Relaxed structures: I4/mcm W5Si3(100) on I4/mmm WSi2(001)

2 cells of W5Si3(100) on 9 of WSi2(001), with [001] along [100]; the film is strained by +0.2% and −2.4% in the plane and +0.9% along its normal. The learned potential PET-MAD placed the film on the substrate, for up to three pairs of terminations. DFT then relaxed up to 6 Å on each side of the interface, with the rest of the substrate held and the rest of the film rigid, and the same atoms of each slab alone.

The interface (90 Si and 87 W atoms), relaxed in r2SCAN+rVV10:
177
Lattice="9.6108 0 0 0 9.6108 0 0 0 40.32" pbc="T T F"
Si 1.607 1.6 7.048
Si 4.811 1.6 7.048
Si 8.015 1.6 7.048
Si 1.607 4.804 7.048
Si 4.811 4.804 7.048
Si 8.015 4.804 7.048
Si 1.607 8.007 7.048
Si 4.811 8.007 7.048
Si 8.015 8.007 7.048
W 0.003 -0.001 8.325
W 3.206 -0.001 8.325
W 6.41 -0.001 8.325
W 0.003 3.203 8.325
W 3.206 3.203 8.325
W 6.41 3.203 8.325
W 0.003 6.407 8.325
W 3.206 6.407 8.325
W 6.41 6.407 8.325
Si 1.605 1.6 9.575
Si 4.809 1.6 9.575
Si 8.012 1.6 9.575
Si 1.605 4.804 9.575
Si 4.809 4.804 9.575
Si 8.012 4.804 9.575
Si 1.605 8.007 9.575
Si 4.809 8.007 9.575
Si 8.012 8.007 9.575
Si 0.001 -0.001 10.88
Si 3.205 -0.001 10.88
Si 6.409 -0.001 10.88
Si 0.001 3.203 10.88
Si 3.205 3.203 10.88
Si 6.409 3.203 10.88
Si 0.001 6.406 10.88
Si 3.205 6.406 10.88
Si 6.409 6.406 10.88
W 1.602 1.602 12.17
W 4.805 1.602 12.17
W 8.009 1.602 12.17
W 1.602 4.805 12.17
W 4.805 4.805 12.17
W 8.009 4.805 12.17
W 1.602 8.009 12.17
W 4.805 8.009 12.17
W 8.009 8.009 12.17
Si 3.204 0.019 13.427
Si 3.203 6.38 13.444
Si 6.423 0.025 13.49
Si 9.594 0.025 13.49
Si 3.204 3.195 13.474
Si 6.434 3.201 13.492
Si 9.584 3.201 13.493
Si 6.412 6.387 13.459
Si 9.606 6.386 13.459
Si 1.571 8.008 14.698
Si 4.836 8.008 14.697
Si 1.561 1.65 14.796
Si 4.846 1.65 14.796
Si 1.577 4.753 14.793
Si 4.831 4.755 14.792
Si 8.009 4.814 14.836
Si 8.009 8.034 14.794
Si 8.009 1.624 14.914
W 3.203 0.114 15.965
W 3.206 3.232 16.045
W 3.203 6.232 15.976
W 0.056 6.415 16.021
W 6.35 6.415 16.02
W 0.034 3.229 16.143
W 6.371 3.23 16.146
W 6.409 9.586 16.131
W 9.609 9.586 16.132
Si 1.911 7.975 17.04
Si 4.495 7.976 17.039
Si 8.008 7.702 17.281
Si 1.691 1.618 17.415
Si 4.718 1.614 17.415
Si 8.008 1.905 17.539
Si 8.008 4.852 17.491
Si 1.405 5.3 17.877
Si 5.004 5.281 17.867
W 5.896 7.849 18.851
W 0.507 7.852 18.85
W 3.202 9.349 18.853
W 8.007 9.474 18.86
Si 8.008 6.358 19.541
Si 3.203 6.852 19.541
Si 0.811 0.665 19.625
Si 5.593 0.664 19.625
W 0.846 5.833 20.495
W 5.558 5.832 20.495
W 3.201 1.543 20.667
W 8.007 1.61 20.663
Si 2.011 3.705 21.043
Si 4.393 3.704 21.043
Si 6.796 3.734 21.044
Si 9.219 3.734 21.045
W 1.99 8.518 21.289
W 4.415 8.518 21.29
W 6.816 8.485 21.337
W 9.199 8.485 21.337
W 0.801 1.576 22.014
W 5.603 1.576 22.014
W 8.008 5.825 22.025
W 3.203 5.859 21.95
Si 3.201 0.506 22.938
Si 8.007 0.514 22.943
Si 0.805 6.853 22.893
Si 5.6 6.853 22.893
W 3.202 3.014 23.393
W 8.007 2.998 23.405
W 0.795 4.387 23.388
W 5.61 4.387 23.387
W 3.203 7.726 23.926
W 0.803 9.247 23.931
W 5.601 9.247 23.931
W 8.008 7.742 23.956
Si 0.801 2.086 24.487
Si 5.602 2.086 24.487
Si 3.203 5.305 24.463
Si 8.008 5.304 24.485
W 3.203 1.045 25.363
W 8.008 1.045 25.363
W 0.8 6.357 25.367
W 5.605 6.357 25.367
W 2.001 3.7 26.1
W 4.403 3.7 26.101
W 6.806 3.7 26.1
W 9.208 3.7 26.101
Si 2.001 8.508 26.101
Si 4.404 8.507 26.102
Si 6.807 8.508 26.101
Si 9.209 8.507 26.102
W 0.803 1.047 26.84
W 5.608 1.047 26.84
W 3.2 6.355 26.835
W 8.005 6.355 26.835
Si 3.204 2.078 27.728
Si 8.009 2.078 27.728
Si 0.798 5.322 27.728
Si 5.603 5.322 27.728
W 0.801 7.77 28.244
W 5.606 7.77 28.244
W 3.205 9.243 28.248
W 8.01 9.243 28.248
W 0.802 3.037 28.837
W 5.607 3.037 28.837
W 3.201 4.365 28.833
W 8.007 4.365 28.833
Si 0.805 0.541 29.25
Si 5.61 0.541 29.25
Si 3.202 6.859 29.248
Si 8.007 6.859 29.248
W 3.205 1.583 30.211
W 8.01 1.583 30.211
W 0.799 5.821 30.206
W 5.604 5.821 30.206
W 2.003 8.504 30.857
W 4.406 8.506 30.853
W 6.809 8.504 30.857
W 9.211 8.506 30.853
Si 2.002 3.703 31.225
Si 4.402 3.702 31.23
Si 6.808 3.703 31.225
Si 9.208 3.702 31.23
W 0.802 1.48 31.579
W 5.607 1.48 31.579
W 3.207 5.924 31.58
W 8.012 5.924 31.58
Si 3.21 0.702 32.616
Si 8.015 0.702 32.616
Si 0.803 6.694 32.612
Si 5.608 6.694 32.612
W 3.206 7.875 33.26
W 8.012 7.875 33.26
W 0.803 9.136 33.262
W 5.609 9.136 33.262

The strained slab of I4/mcm W5Si3(100) alone (36 Si and 60 W atoms), relaxed in r2SCAN+rVV10:
96
Lattice="9.6108 0 0 0 9.6108 0 0 0 28" pbc="T T F"
W 0.794 7.816 6.854
W 5.6 7.816 6.854
W 3.197 9.199 6.854
W 8.003 9.199 6.854
Si 0.795 0.702 7.376
Si 5.6 0.702 7.376
Si 3.197 6.703 7.376
Si 8.003 6.703 7.376
W 3.197 1.506 8.523
W 8.003 1.506 8.523
W 0.794 5.899 8.524
W 5.6 5.899 8.524
Si 1.996 3.703 8.902
Si 4.398 3.703 8.902
Si 6.802 3.703 8.902
Si 9.204 3.703 8.903
W 1.996 8.508 9.197
W 4.399 8.508 9.197
W 6.801 8.508 9.197
W 9.204 8.508 9.197
W 0.795 1.555 9.883
W 5.6 1.555 9.883
W 3.197 5.851 9.884
W 8.003 5.851 9.884
Si 3.197 0.527 10.828
Si 8.002 0.527 10.828
Si 0.795 6.878 10.83
Si 5.6 6.878 10.83
W 3.197 3.023 11.275
W 8.002 3.023 11.275
W 0.795 4.382 11.276
W 5.6 4.382 11.276
W 3.197 7.758 11.837
W 8.003 7.758 11.837
W 0.794 9.257 11.837
W 5.6 9.257 11.837
Si 0.794 2.093 12.375
Si 5.599 2.093 12.375
Si 3.197 5.312 12.375
Si 8.003 5.312 12.375
W 3.198 1.047 13.262
W 8.003 1.047 13.262
W 0.795 6.359 13.267
W 5.6 6.359 13.267
W 1.995 3.702 13.999
W 4.398 3.702 14
W 6.801 3.702 13.999
W 9.203 3.702 14
Si 1.996 8.51 14.001
Si 4.399 8.51 14.002
Si 6.802 8.51 14.001
Si 9.204 8.51 14.002
W 0.798 1.049 14.739
W 5.603 1.049 14.739
W 3.194 6.357 14.734
W 8 6.357 14.734
Si 3.199 2.08 15.628
Si 8.004 2.08 15.628
Si 0.793 5.325 15.627
Si 5.598 5.325 15.627
W 0.796 7.772 16.143
W 5.601 7.772 16.143
W 3.2 9.246 16.147
W 8.005 9.246 16.147
W 0.797 3.039 16.736
W 5.602 3.039 16.736
W 3.196 4.367 16.733
W 8.002 4.367 16.733
Si 0.8 0.543 17.149
Si 5.605 0.543 17.149
Si 3.197 6.861 17.148
Si 8.002 6.861 17.148
W 3.2 1.585 18.11
W 8.005 1.585 18.11
W 0.793 5.824 18.106
W 5.599 5.824 18.106
W 1.998 8.507 18.757
W 4.401 8.509 18.752
W 6.803 8.507 18.757
W 9.206 8.509 18.752
Si 1.997 3.706 19.125
Si 4.397 3.704 19.13
Si 6.803 3.706 19.125
Si 9.203 3.704 19.13
W 0.796 1.482 19.479
W 5.602 1.482 19.479
W 3.201 5.926 19.48
W 8.007 5.926 19.48
Si 3.205 0.705 20.515
Si 8.01 0.705 20.515
Si 0.798 6.697 20.511
Si 5.603 6.697 20.511
W 3.201 7.877 21.16
W 8.007 7.877 21.16
W 0.798 9.139 21.161
W 5.604 9.139 21.161
